Relaxed point defects in Hg3CdS4 (I-42m)

Each is one defect in a periodic cell, named by the atoms that it adds and removes. Nearby atoms may have rearranged, and its site needn't be the most stable one. Unless it was free, the lattice is the bulk crystal's, which may come from another functional.

One S vacancy (Cd6Hg18S23, charge +2), relaxed in r2SCAN:
47
Lattice="2.9574 -8.8723 -5.9155 2.9574 8.8723 -5.9155 8.8723 -2.9574 5.9155" pbc="T T T"
Hg 5.943 -3.043 -8.843
S 4.467 -1.438 -7.471
S 7.388 -4.499 -7.388
S 10.296 -1.468 -7.357
S 4.466 4.393 -7.368
Cd 5.893 -5.931 -5.917
Hg 8.829 -3.044 -5.932
Cd 5.564 -0.361 -5.539
S 7.422 -7.347 -4.466
S 4.492 -4.363 -4.485
S 13.257 -1.495 -4.504
S 4.394 7.327 -4.493
S 10.359 -4.432 -4.442
S 7.421 -1.517 -4.407
S 10.405 1.448 -4.406
S 4.411 1.508 -4.424
S 7.351 4.497 -4.394
Hg 6.248 -9.231 -3.389
Hg 2.622 -5.555 -3.407
Hg 8.955 -5.95 -2.952
Hg 11.769 -2.913 -2.962
Hg 8.83 0.039 -2.951
Hg 2.885 0.014 -2.943
Hg 5.947 2.905 -2.942
Hg 8.908 5.943 -2.854
Hg 5.912 -2.954 -2.844
S 10.37 -7.44 -1.481
S 7.44 -4.453 -1.48
S 10.309 -1.473 -1.488
S 4.415 -1.446 -1.469
S 1.471 1.526 -1.481
S 7.435 1.516 -1.444
S 10.357 4.425 -1.445
Cd 8.839 -8.856 -0.066
Hg 11.813 -5.865 -0.117
Cd 2.977 -2.97 -0.065
Hg 0.039 0.034 -0.051
Cd 8.897 -2.945 0.002
Hg 5.975 -0.004 -0.036
Hg 11.762 -0.029 -0.023
Cd 8.889 2.979 0.037
Hg 6.264 -5.546 0.416
S 10.352 -4.446 1.456
S 7.38 -1.518 1.469
S 10.359 1.495 1.463
Hg 8.873 -0.012 2.871
Hg 8.921 -5.882 3.029

One S vacancy (Cd6Hg18S23, charge -2), loosely relaxed in r2SCAN:
47
Lattice="2.9574 -8.8723 -5.9155 2.9574 8.8723 -5.9155 8.8723 -2.9574 5.9155" pbc="T T T"
Hg 6.008 -2.886 -8.931
S 10.183 -1.2 -7.553
S 4.674 4.248 -7.502
S 7.426 -4.375 -7.378
S 4.558 -1.34 -7.391
Hg 8.979 -2.797 -5.984
Hg 3.062 2.994 -5.971
Cd 5.966 -5.852 -5.9
Hg 3.033 -2.871 -5.926
Hg 7.916 1.944 -5.921
Cd 5.934 5.838 -5.921
Cd 5.957 -0.004 -5.734
S 4.475 -4.376 -4.456
S 10.395 -4.397 -4.483
S 13.274 -1.426 -4.537
S 10.352 1.533 -4.499
S 7.471 4.415 -4.506
S 4.498 7.418 -4.529
S 7.441 -7.326 -4.439
S 4.42 1.491 -4.353
S 7.43 -1.543 -4.33
Hg 5.385 -8.25 -2.955
Hg 3.43 -6.37 -2.976
Hg 11.849 -2.859 -2.995
Hg 9.005 0.036 -2.973
Hg 11.957 2.765 -2.985
Hg 5.997 3.061 -2.963
Hg 8.686 6.028 -2.977
Hg 8.829 -5.758 -2.922
Hg 2.932 0.001 -2.868
Hg 6.032 -3.134 -2.821
S 10.331 4.41 -1.628
S 10.396 -7.321 -1.49
S 4.456 -1.518 -1.462
S 7.423 1.48 -1.475
S 10.339 -1.523 -1.39
S 1.483 1.529 -1.407
S 7.298 -4.635 -1.266
Cd 8.828 -8.808 -0.073
Cd 8.91 2.992 -0.056
Cd 8.788 -3.047 0.004
Hg 5.899 0.006 0.02
Hg 11.727 5.822 -0.047
S 10.397 1.525 1.437
S 10.363 -4.415 1.501
S 7.428 -1.473 1.497
Hg 8.908 0.038 2.954

One S vacancy (Cd6Hg18S23, charge -1, atomic moments summing to 0.7 μB), relaxed in r2SCAN:
47
Lattice="2.9574 -8.8723 -5.9155 2.9574 8.8723 -5.9155 8.8723 -2.9574 5.9155" pbc="T T T"
Hg 5.987 -2.896 -8.923
Hg 8.427 0.545 -8.717
S 10.243 -1.271 -7.541
S 4.609 4.319 -7.49
S 7.425 -4.397 -7.384
S 4.547 -1.377 -7.367
Hg 8.116 2.188 -6.228
Hg 8.979 -2.844 -5.997
Hg 3.029 2.992 -5.984
Cd 5.964 -5.879 -5.914
Hg 3.01 -2.94 -5.922
Cd 5.901 5.889 -5.901
Cd 5.948 -0.018 -5.739
S 10.281 1.508 -4.553
S 7.444 4.353 -4.577
S 10.391 -4.399 -4.457
S 13.345 -1.419 -4.456
S 7.379 -7.344 -4.386
S 4.492 -4.422 -4.424
S 7.452 -1.496 -4.378
S 4.464 1.508 -4.408
S 4.514 7.487 -4.433
Hg 11.867 -2.887 -2.976
Hg 11.864 2.812 -3.024
Hg 8.737 5.938 -3.016
Hg 3.379 -6.261 -2.882
Hg 8.832 -5.769 -2.921
Hg 2.953 -0.002 -2.931
Hg 8.989 0.059 -2.928
Hg 6.011 3.049 -2.945
Hg 6.027 -3.051 -2.844
S 10.332 4.411 -1.572
S 10.373 -7.355 -1.488
S 4.437 -1.504 -1.466
S 1.502 1.516 -1.45
S 10.33 -1.528 -1.406
S 7.401 1.475 -1.44
S 7.271 -4.61 -1.304
Cd 8.854 -8.852 -0.036
Cd 8.788 -3.049 -0.004
Cd 8.895 2.977 -0.02
Hg 11.778 5.86 -0.049
Hg 5.859 0.003 0.052
S 10.357 -4.433 1.477
S 7.411 -1.486 1.483
S 10.397 1.516 1.451
Hg 8.894 0.024 2.944

One Hg vacancy (Cd6Hg17S24, charge -2), relaxed in r2SCAN:
47
Lattice="2.9574 -8.8723 -5.9155 2.9574 8.8723 -5.9155 8.8723 -2.9574 5.9155" pbc="T T T"
Hg 5.905 -2.901 -8.883
Hg 8.749 0.082 -8.773
S 7.226 1.586 -7.506
S 4.605 4.323 -7.498
S 7.379 -4.448 -7.393
S 4.414 -1.451 -7.377
S 10.368 -1.443 -7.397
Cd 5.967 0.045 -5.973
Hg 8.796 2.814 -6.021
Hg 3.056 3.058 -6.017
Cd 5.857 5.872 -5.973
Cd 5.865 -5.857 -5.866
Hg 8.878 -2.944 -5.926
Cd 11.879 -0.05 -5.852
Hg 3.076 -3.042 -5.827
Hg 14.673 -2.857 -5.819
S 4.43 1.454 -4.457
S 7.397 4.445 -4.478
S 4.459 7.4 -4.473
S 7.366 -7.391 -4.443
S 10.358 -4.442 -4.424
S 7.374 -1.465 -4.432
S 10.377 1.501 -4.445
S 4.314 -4.611 -4.335
S 13.427 -1.303 -4.322
Hg 5.83 -3.081 -3.098
Hg 11.927 -2.852 -3.082
Hg 2.945 -0.036 -2.964
Hg 8.928 -0.013 -2.964
Hg 5.915 2.955 -3.007
Hg 8.864 5.886 -2.958
Hg 8.834 -5.919 -2.928
Hg 11.944 2.86 -2.844
S 7.374 -4.411 -1.451
S 4.446 -1.518 -1.484
S 1.5 1.474 -1.455
S 7.409 1.491 -1.473
S 10.366 4.425 -1.468
S 10.335 -7.39 -1.45
S 10.364 -1.501 -1.448
Cd 8.874 -2.966 0.001
Hg 5.884 -0.004 -0.012
Cd 8.877 2.967 0.007
S 10.332 -4.452 1.457
S 7.405 -1.479 1.476
S 10.349 1.477 1.47
Hg 8.876 0.006 2.997

One Hg vacancy (Cd6Hg17S24, charge -1, atomic moments summing to 0.7 μB), relaxed in r2SCAN:
47
Lattice="2.9574 -8.8723 -5.9155 2.9574 8.8723 -5.9155 8.8723 -2.9574 5.9155" pbc="T T T"
Hg 5.906 -2.895 -8.864
Hg 8.795 0.073 -8.82
S 7.264 1.542 -7.476
S 7.371 -4.444 -7.391
S 4.405 -1.441 -7.39
S 10.36 -1.449 -7.396
S 4.535 4.389 -7.442
Hg 8.809 2.832 -6.013
Hg 3.028 3.032 -5.982
Cd 5.858 -5.861 -5.864
Hg 3.096 -3.067 -5.852
Hg 8.864 -2.952 -5.915
Cd 11.886 -0.056 -5.862
Cd 5.937 0.031 -5.95
Hg 14.685 -2.851 -5.848
S 4.424 1.46 -4.45
S 7.405 4.439 -4.465
S 4.45 7.408 -4.478
S 7.379 -7.387 -4.447
S 10.358 -4.439 -4.43
S 7.373 -1.46 -4.432
S 10.37 1.482 -4.447
S 4.306 -4.617 -4.321
S 13.43 -1.318 -4.327
Hg 5.835 -3.09 -3.107
Hg 11.906 -2.841 -3.081
Hg 2.942 -0.05 -2.963
Hg 5.904 2.956 -2.991
Hg 8.871 5.902 -2.969
Hg 8.842 -5.913 -2.921
Hg 8.907 -0.016 -2.943
Hg 11.921 2.896 -2.921
S 10.338 -7.396 -1.453
S 7.372 -4.415 -1.451
S 4.458 -1.518 -1.489
S 10.362 -1.5 -1.451
S 1.505 1.472 -1.461
S 7.409 1.499 -1.472
S 10.373 4.425 -1.476
Cd 2.946 -2.978 -0.035
Cd 8.872 -2.971 0
Hg 5.893 -0.009 -0.019
Cd 8.877 2.968 0.009
S 10.35 -4.457 1.441
S 7.41 -1.481 1.475
S 10.354 1.487 1.473
Hg 8.877 0.003 2.992

One Cd vacancy (Cd5Hg18S24, charge -2), relaxed in r2SCAN:
47
Lattice="2.9574 -8.8723 -5.9155 2.9574 8.8723 -5.9155 8.8723 -2.9574 5.9155" pbc="T T T"
Hg 5.91 0.003 -11.784
Hg 5.827 -2.872 -8.768
Hg 8.785 0.1 -8.795
Hg 6.025 2.879 -8.796
S 7.406 -4.442 -7.397
S 10.348 -1.463 -7.388
S 4.445 4.427 -7.381
S 7.239 1.323 -7.253
S 4.59 -1.323 -7.24
Hg 3.049 -2.871 -6.025
Hg 8.783 2.867 -6.044
Cd 5.916 -5.883 -5.915
Cd 11.809 -0.001 -5.898
Cd 5.915 5.897 -5.909
Hg 8.77 -2.869 -5.828
Hg 3.053 2.876 -5.806
S 7.246 -1.325 -4.581
S 4.573 1.327 -4.571
S 7.382 -7.397 -4.453
S 10.361 -4.423 -4.458
S 4.423 -4.437 -4.437
S 13.284 -1.455 -4.42
S 10.33 1.477 -4.443
S 7.39 4.418 -4.447
S 4.458 7.373 -4.427
Hg 6.002 -2.88 -3.066
Hg 8.863 -5.898 -2.964
Hg 8.826 -0.152 -3.04
Hg 3.033 0.084 -3.042
Hg 5.812 2.865 -3.039
Hg 11.841 2.921 -2.971
Hg 8.833 5.904 -2.962
Hg 11.91 -3.069 -2.873
S 10.34 -7.396 -1.454
S 7.387 -4.413 -1.459
S 4.413 -1.509 -1.485
S 10.362 -1.478 -1.462
S 1.493 1.481 -1.462
S 7.425 1.488 -1.503
S 10.352 4.433 -1.47
Hg 5.918 -0.001 -0.066
Cd 8.897 -2.958 0.004
Cd 8.863 2.952 -0.014
S 10.353 -4.437 1.481
S 7.4 -1.485 1.472
S 10.363 1.506 1.466
Hg 8.888 0.015 2.951

One Cd vacancy (Cd5Hg18S24, charge -1, atomic moments summing to 0.7 μB), relaxed in r2SCAN:
47
Lattice="2.9574 -8.8723 -5.9155 2.9574 8.8723 -5.9155 8.8723 -2.9574 5.9155" pbc="T T T"
Hg 5.907 -0.001 -11.787
Hg 5.83 -2.868 -8.8
Hg 8.774 0.108 -8.8
Hg 6.042 2.863 -8.811
S 7.404 -4.428 -7.408
S 10.354 -1.455 -7.398
S 4.457 4.427 -7.397
S 4.589 -1.34 -7.245
S 7.228 1.314 -7.239
Hg 8.784 2.853 -6.053
Hg 3.03 -2.868 -6.016
Cd 5.918 -5.878 -5.91
Hg 8.825 -2.878 -5.872
Cd 11.814 -0.003 -5.891
Hg 3.023 2.912 -5.89
Cd 5.91 5.891 -5.907
S 7.379 -7.392 -4.453
S 7.283 -1.382 -4.549
S 4.508 1.402 -4.514
S 7.4 4.419 -4.45
S 4.42 -4.431 -4.446
S 10.36 -4.425 -4.45
S 13.288 -1.463 -4.418
S 10.327 1.473 -4.443
S 4.46 7.375 -4.429
Hg 8.854 -5.908 -2.955
Hg 5.979 -2.906 -3.036
Hg 8.819 -0.118 -3.033
Hg 3.017 0.054 -3.007
Hg 5.858 2.897 -3.026
Hg 11.833 2.92 -2.98
Hg 8.843 5.901 -2.963
Hg 11.922 -3.071 -2.88
S 10.339 -7.396 -1.459
S 7.387 -4.415 -1.456
S 4.416 -1.51 -1.481
S 10.355 -1.49 -1.478
S 1.498 1.485 -1.463
S 7.424 1.494 -1.492
S 10.357 4.432 -1.472
Cd 8.892 -2.96 0.015
Hg 5.912 -0.004 -0.047
Cd 8.875 2.963 -0.014
S 10.357 -4.435 1.479
S 7.401 -1.481 1.471
S 10.365 1.495 1.468
Hg 8.877 0.007 2.964

One interstitial S atom (Cd6Hg18S25, charge -2), loosely relaxed in r2SCAN:
49
Lattice="2.9574 -8.8723 -5.9155 2.9574 8.8723 -5.9155 8.8723 -2.9574 5.9155" pbc="T T T"
Hg 6.068 -2.925 -8.88
Hg 8.73 -0.292 -8.758
Hg 5.904 2.887 -8.831
S 4.509 -1.513 -7.363
S 4.445 4.461 -7.376
S 7.359 -4.485 -7.341
S 7.371 1.475 -7.327
S 10.073 -1.491 -7.081
Hg 3.154 -3.192 -5.95
Cd 5.912 0.012 -5.869
Cd 11.682 0.175 -5.88
Cd 6.037 -5.991 -5.766
Cd 5.783 5.992 -5.839
Hg 8.686 -2.993 -5.691
S 4.246 7.541 -4.557
S 7.381 -7.659 -4.456
S 10.328 -4.556 -4.429
S 4.496 -4.524 -4.386
S 13.199 -1.376 -4.417
S 4.513 1.593 -4.446
S 7.424 4.634 -4.421
S 7.199 -1.478 -4.272
S 10.237 1.563 -4.253
Hg 8.996 -6.383 -3.13
Hg 11.921 -3.095 -3.047
Hg 2.848 0.278 -2.996
Hg 8.833 -0.076 -2.885
Hg 6.02 3.08 -2.944
Hg 5.681 -2.882 -2.675
S 9.942 -9.486 -2.132
S 7.184 -4.608 -1.794
S 10.392 -1.648 -1.574
S 10.31 4.482 -1.554
S 4.184 -1.37 -1.452
S 7.376 1.524 -1.464
S 1.568 1.728 -1.459
S 9.723 -6.383 -0.801
Hg 11.546 -11.387 -0.394
Cd 9.052 -3.579 -0.39
Hg 11.821 -0.127 -0.16
Hg 5.967 -0.184 -0.058
Cd 8.887 3.029 -0.09
Hg 5.952 -5.852 0.028
S 7.747 -1.715 0.734
S 10.439 1.55 1.343
S 10.535 -4.365 1.566
Hg 8.839 0.157 2.497
Hg 6.131 -2.688 2.615
Hg 8.963 -5.784 2.945

One interstitial S atom (Cd6Hg18S25, charge -1, atomic moments summing to 0.7 μB), loosely relaxed in r2SCAN:
49
Lattice="2.9574 -8.8723 -5.9155 2.9574 8.8723 -5.9155 8.8723 -2.9574 5.9155" pbc="T T T"
Hg 6.061 -2.891 -8.896
Hg 5.914 2.94 -8.857
Hg 8.841 -0.063 -8.822
S 7.32 -4.531 -7.409
S 4.502 -1.505 -7.386
S 4.428 4.472 -7.424
S 10.136 -1.574 -7.251
S 7.38 1.485 -7.348
Cd 5.918 -6.014 -5.899
Hg 3.142 -3.093 -5.925
Cd 5.94 -0.013 -5.899
Hg 8.845 3.032 -5.852
Cd 5.849 5.924 -5.891
Hg 8.695 -3.069 -5.842
Cd 11.643 -0.039 -5.753
S 7.364 -7.511 -4.485
S 10.364 -4.512 -4.478
S 4.495 1.497 -4.452
S 4.381 7.496 -4.533
S 4.505 -4.518 -4.414
S 7.291 -1.519 -4.372
S 13.268 -1.472 -4.408
S 7.421 4.6 -4.399
S 10.205 1.485 -4.299
Hg 8.904 -6.08 -3.124
Hg 11.865 -3.065 -2.993
Hg 2.876 0.131 -2.991
Hg 5.994 3.04 -3.026
Hg 8.763 -0.058 -2.871
Hg 5.789 -2.915 -2.795
S 9.889 -9.027 -2.181
S 7.262 -4.545 -1.644
S 10.343 -1.596 -1.537
S 4.268 -1.438 -1.489
S 7.327 1.505 -1.452
S 1.475 1.6 -1.539
S 10.303 4.488 -1.539
S 9.768 -6.651 -0.823
Cd 8.958 -3.326 -0.235
Hg 11.907 -0.153 -0.163
Cd 8.889 2.972 -0.103
Hg 5.915 -0.144 -0.02
S 7.559 -1.694 1.04
S 10.518 1.56 1.295
S 10.443 -4.413 1.502
Hg 8.971 0.257 2.589
Hg 8.868 -5.839 2.885
Hg 6.054 -2.622 2.919
Hg 8.781 -2.774 5.726

One interstitial Hg atom (Cd6Hg19S24, charge +2), loosely relaxed in r2SCAN:
49
Lattice="2.9574 -8.8723 -5.9155 2.9574 8.8723 -5.9155 8.8723 -2.9574 5.9155" pbc="T T T"
Hg 5.923 -0.001 -11.755
Hg 8.777 0.012 -8.875
Hg 6.014 -2.781 -8.702
S 4.395 -1.404 -7.392
S 10.326 -1.396 -7.381
S 7.363 1.486 -7.391
S 4.446 4.428 -7.398
S 7.404 -4.411 -7.346
Cd 5.965 -5.913 -5.898
Hg 3.037 -2.966 -5.905
Hg 8.872 -2.869 -5.88
Cd 5.908 0.02 -5.932
Cd 11.824 0.001 -5.89
S 4.467 -4.475 -4.467
S 10.429 -4.348 -4.491
S 13.323 -1.449 -4.457
S 4.449 1.496 -4.471
S 7.439 4.42 -4.509
S 4.48 7.341 -4.477
S 7.409 -7.345 -4.354
S 7.378 -1.409 -4.442
S 10.357 1.448 -4.435
Hg 2.993 -0.098 -3.178
Hg 6.089 -3.09 -3.073
Hg 5.77 3.148 -3.12
Hg 2.963 -5.896 -2.963
Hg 9.023 -5.818 -3.04
Hg 11.795 -2.823 -2.932
Hg 8.8 0.088 -2.936
Hg 8.624 5.783 -2.768
S 4.412 -1.653 -1.654
S 10.495 4.552 -1.614
S 10.316 -7.368 -1.456
S 7.458 -4.505 -1.505
S 10.276 -1.443 -1.434
S 1.696 1.321 -1.422
S 7.395 1.636 -1.442
Hg 5.984 -5.996 -0.056
Hg 5.272 -0.091 -0.053
Cd 9.039 3.254 -0.096
Cd 2.97 -3.007 -0.043
Cd 8.837 -3.01 -0.008
Hg 11.816 0.045 -0.005
Hg 8.236 0.417 0.633
S 10.33 -4.489 1.398
S 7.329 -1.64 1.538
S 10.353 1.581 1.482
Hg 8.921 -5.99 2.901
Hg 8.921 -0.137 3.584

S in place of one Hg atom (Cd6Hg17S25, charge +4), relaxed in r2SCAN:
48
Lattice="2.9574 -8.8723 -5.9155 2.9574 8.8723 -5.9155 8.8723 -2.9574 5.9155" pbc="T T T"
Hg 5.599 -3.281 -8.517
S 7.258 -4.665 -7.303
S 10.256 -1.626 -7.319
S 4.452 -1.442 -7.326
S 7.409 1.46 -7.252
S 4.425 4.42 -7.301
Cd 11.927 -0.235 -6.013
S 14.772 -2.958 -5.918
Hg 2.985 2.747 -5.907
Cd 5.739 -6.133 -5.783
Hg 8.602 -3.083 -5.849
Cd 5.903 0.014 -5.819
S 13.628 -1.817 -4.657
S 4.06 7.736 -4.663
S 10.444 1.35 -4.559
S 7.419 -7.483 -4.484
S 10.323 -4.487 -4.53
S 4.436 -4.413 -4.459
S 7.273 4.552 -4.518
S 7.368 -1.46 -4.391
S 4.468 1.494 -4.335
Hg 3.192 -0.322 -3.171
Hg 8.794 -5.897 -3.006
Hg 8.876 0.051 -3.019
Hg 5.943 -2.963 -2.906
Hg 5.981 3.044 -2.942
Hg 11.589 -3.257 -2.809
Hg 6.206 -8.603 -2.638
Hg 3.318 -5.641 -2.63
S 10.371 -1.464 -1.558
S 10.284 -7.411 -1.453
S 7.399 -4.452 -1.461
S 7.617 1.69 -1.517
S 4.485 -1.441 -1.39
S 10.686 4.812 -1.282
S 1.113 1.154 -1.243
Hg 6.097 0.183 -0.211
Cd 8.891 -2.932 -0.107
Cd 2.808 -2.77 -0.054
Hg 11.774 -5.925 -0.012
Cd 9.082 3.132 0.024
Hg 5.965 -5.839 0.127
S 7.431 -1.445 1.345
S 10.291 -4.398 1.443
S 10.423 1.472 1.398
Hg 5.649 -2.573 2.613
Hg 9.179 -6.278 2.659
Hg 8.573 0.342 2.653

S in place of one Hg atom (Cd6Hg17S25, charge +2), loosely relaxed in r2SCAN:
48
Lattice="2.9574 -8.8723 -5.9155 2.9574 8.8723 -5.9155 8.8723 -2.9574 5.9155" pbc="T T T"
Hg 5.951 -3.009 -8.863
Hg 8.951 -0.121 -8.716
S 4.687 4.316 -7.915
S 4.478 -1.479 -7.399
S 10.503 -1.587 -7.324
S 7.36 1.187 -7.346
S 7.277 -4.449 -7.206
Hg 8.706 2.713 -5.992
Hg 8.949 -3.01 -5.905
Cd 6.022 5.795 -5.907
Cd 5.767 -5.948 -5.781
Cd 5.921 -0.118 -5.805
S 7.291 -7.375 -4.371
S 4.033 -4.4 -4.391
S 10.545 -4.363 -4.404
S 7.383 -1.614 -4.378
S 13.572 -1.211 -4.383
S 10.352 1.417 -4.414
S 4.542 1.514 -4.412
S 7.433 4.346 -4.425
S 4.545 7.245 -4.441
Hg 8.879 -5.787 -3.149
S 2.991 -5.614 -3.116
Hg 8.705 0.082 -2.984
Hg 12.034 -2.799 -2.938
Hg 3.016 0.101 -2.922
Hg 5.861 3.111 -2.823
Hg 6.11 -2.824 -2.598
S 10.236 -7.411 -1.573
S 10.308 -1.476 -1.584
S 1.456 1.557 -1.499
S 7.38 -4.587 -1.404
S 4.366 -1.476 -1.441
S 7.343 1.52 -1.419
S 10.42 4.431 -1.398
Hg 11.492 -5.676 -0.335
Cd 8.826 -2.952 -0.095
Cd 8.892 -8.859 0.023
Hg 0.268 -0.11 -0.036
Cd 8.903 2.926 -0.001
Hg 5.836 0.075 0.078
Hg 11.613 -0.363 0.191
S 7.388 -1.486 1.403
S 10.407 1.465 1.438
S 10.366 -4.286 1.455
Hg 8.664 -5.676 2.666
Hg 6.002 -3.009 2.911
Hg 8.805 0.04 2.887

S in place of one Hg atom (Cd6Hg17S25, charge +3, atomic moments summing to 0.7 μB), loosely relaxed in r2SCAN:
48
Lattice="2.9574 -8.8723 -5.9155 2.9574 8.8723 -5.9155 8.8723 -2.9574 5.9155" pbc="T T T"
Hg 5.985 -3.044 -8.912
Hg 8.99 -0.074 -8.792
S 4.638 4.375 -7.824
S 4.508 -1.563 -7.357
S 7.414 1.329 -7.395
S 10.469 -1.515 -7.301
S 7.285 -4.453 -7.225
Hg 8.757 2.905 -6.002
Hg 8.903 -2.97 -5.929
Cd 5.888 -0.021 -5.899
Cd 5.789 -5.97 -5.812
S 10.468 -4.393 -4.475
S 7.367 -1.515 -4.466
S 10.298 1.448 -4.497
S 7.327 -7.377 -4.412
S 4.542 1.525 -4.419
S 7.422 4.372 -4.397
S 4.583 7.246 -4.429
S 4.119 -4.482 -4.277
S 13.563 -1.018 -4.201
Hg 8.878 -5.837 -3.129
S 2.856 -5.681 -3.107
Hg 3.028 0.088 -2.964
Hg 8.708 0.106 -3.025
Hg 5.881 3.083 -2.806
Hg 6.111 -2.74 -2.672
Hg 11.664 -3.182 -2.614
S 10.3 -7.373 -1.569
S 10.266 -1.432 -1.555
S 7.405 -4.501 -1.476
S 1.461 1.522 -1.491
S 10.388 4.396 -1.467
S 4.382 -1.449 -1.443
S 7.369 1.514 -1.427
Hg 0.419 -0.365 -0.262
Hg 11.631 -5.848 -0.116
Cd 8.917 -8.776 -0.009
Cd 3.09 -3.095 -0.03
Cd 8.815 -2.936 -0.046
Hg 5.876 0.054 0.041
Cd 8.921 2.918 -0.007
Hg 11.598 -0.343 0.232
S 10.372 -4.309 1.445
S 7.374 -1.479 1.436
S 10.375 1.466 1.466
Hg 8.709 -5.758 2.652
Hg 5.955 -2.955 2.932
Hg 8.814 -0.002 2.905

S in place of one Hg atom (Cd6Hg17S25, charge +1, atomic moments summing to 0.7 μB), loosely relaxed in r2SCAN:
48
Lattice="2.9574 -8.8723 -5.9155 2.9574 8.8723 -5.9155 8.8723 -2.9574 5.9155" pbc="T T T"
Hg 5.886 -0.037 -11.769
Hg 5.975 -2.983 -8.883
Hg 8.796 -0.128 -8.776
S 4.868 4.65 -7.867
S 10.382 -1.586 -7.418
S 4.459 -1.51 -7.404
S 7.285 1.32 -7.425
S 7.304 -4.467 -7.271
Hg 8.726 2.717 -6.006
Hg 8.94 -3.024 -5.892
Cd 11.84 -0.159 -5.91
Cd 5.912 -0.079 -5.887
Cd 5.807 -5.935 -5.823
S 10.374 1.383 -4.495
S 4.479 7.277 -4.514
S 7.26 -7.392 -4.36
S 10.393 -4.511 -4.415
S 4.366 -4.141 -4.374
S 7.439 -1.506 -4.437
S 13.356 -1.491 -4.444
S 4.503 1.454 -4.401
S 7.442 4.349 -4.441
S 3.178 -5.269 -3.095
Hg 8.812 -5.904 -3.002
Hg 11.937 -2.957 -3.047
Hg 2.989 0.034 -2.854
Hg 8.827 0.08 -2.945
Hg 5.874 3.065 -2.89
Hg 6.141 -2.795 -2.724
S 10.315 -1.536 -1.565
S 10.248 -7.455 -1.478
S 7.368 1.51 -1.456
S 10.422 4.335 -1.483
S 7.359 -4.526 -1.386
S 4.496 -1.406 -1.408
S 1.45 1.486 -1.425
Hg 11.569 -5.749 -0.244
Cd 3.143 -2.966 0.042
Cd 8.793 -2.92 -0.048
Cd 8.895 2.925 -0.021
Hg 5.903 0.13 0.127
Hg 11.53 -0.413 0.27
S 10.367 -4.278 1.437
S 7.388 -1.465 1.483
S 10.364 1.459 1.469
Hg 8.741 -5.785 2.638
Hg 5.99 -3.04 2.95
Hg 8.859 0.011 2.994

S in place of one Cd atom (Cd5Hg18S25, charge +4), loosely relaxed in r2SCAN:
48
Lattice="2.9574 -8.8723 -5.9155 2.9574 8.8723 -5.9155 8.8723 -2.9574 5.9155" pbc="T T T"
Hg 8.973 -0.245 -8.939
Hg 5.866 2.784 -8.679
S 7.372 -4.597 -7.41
S 4.479 4.5 -7.419
S 10.414 -1.46 -7.316
S 7.23 1.277 -7.058
S 4.771 -1.016 -6.995
Hg 9.112 -3.279 -6.25
Cd 5.919 -6.007 -5.872
S 5.897 0.054 -5.835
Hg 8.91 3.039 -5.722
S 7.092 -1.065 -4.687
S 4.704 1.331 -4.712
S 13.4 -1.428 -4.514
S 10.414 1.457 -4.471
S 4.363 7.475 -4.467
S 10.333 -4.466 -4.388
S 7.328 4.528 -4.45
S 7.334 -7.394 -4.323
S 4.441 -4.617 -4.346
Hg 11.606 -2.596 -3.335
Hg 3.3 5.627 -3.247
Hg 6.094 2.895 -2.986
Hg 8.85 -5.943 -2.896
Hg 2.898 -0.176 -2.924
Hg 8.844 0.25 -2.924
Hg 5.585 -3.177 -2.68
S 10.211 -1.497 -1.577
S 10.453 -7.352 -1.524
S 7.351 -4.475 -1.471
S 1.58 1.477 -1.533
S 10.313 4.392 -1.486
S 4.469 -1.395 -1.416
S 7.382 1.514 -1.347
Hg 11.59 0.193 -0.365
Cd 8.978 -8.794 -0.057
Cd 8.783 -2.949 -0.057
Cd 2.914 -2.857 -0.004
Cd 8.927 2.978 0.094
Hg 5.922 0.058 0.166
Hg 11.647 -6.206 0.357
S 10.335 -4.375 1.383
S 7.412 -1.498 1.479
S 10.368 1.417 1.488
Hg 8.871 -5.853 2.917
Hg 5.949 -2.951 2.946
Hg 8.885 -0.084 2.963
Hg 8.842 -2.923 5.711

S in place of one Cd atom (Cd5Hg18S25, charge +2), loosely relaxed in r2SCAN:
48
Lattice="2.9574 -8.8723 -5.9155 2.9574 8.8723 -5.9155 8.8723 -2.9574 5.9155" pbc="T T T"
Hg 6.022 -3.051 -8.861
S 10.427 -1.486 -7.358
S 7.41 -4.492 -7.33
S 4.622 -1.445 -7.295
S 4.392 4.424 -7.332
S 7.203 0.841 -7.123
Hg 9.03 -3.114 -5.992
S 6.073 -0.206 -5.96
Cd 5.908 -5.958 -5.899
Hg 2.996 -2.889 -5.827
S 7.378 -1.519 -4.625
S 13.301 -1.51 -4.478
S 4.293 1.532 -4.485
S 10.383 1.458 -4.47
S 4.417 7.311 -4.511
S 7.388 -7.39 -4.413
S 4.48 -4.455 -4.418
S 7.323 4.469 -4.396
S 10.406 -4.445 -4.333
Hg 6.152 -9.225 -3.231
Hg 2.626 -5.627 -3.224
Hg 2.906 0.093 -2.98
Hg 8.853 0.1 -2.957
Hg 5.793 2.855 -3.041
Hg 8.878 -5.968 -2.92
Hg 5.839 -2.857 -2.941
Hg 11.83 -2.851 -2.917
S 7.366 -4.394 -1.539
S 4.394 -1.409 -1.487
S 10.281 -1.449 -1.502
S 7.37 1.527 -1.501
S 10.326 4.405 -1.465
S 10.412 -7.331 -1.426
S 1.447 1.519 -1.443
Cd 3.003 -2.977 -0.082
Cd 8.926 -8.834 -0.05
Cd 8.853 -2.95 -0.036
Hg 5.949 0.01 -0.022
Cd 8.824 2.983 0
Hg 11.669 0.048 0.093
Hg 6.166 -5.59 0.305
S 10.311 -4.398 1.468
S 7.41 -1.469 1.457
S 10.269 1.583 1.533
Hg 5.982 -2.96 2.946
Hg 8.898 -5.889 2.988
Hg 8.848 0.007 2.964
Hg 8.892 -2.988 5.85
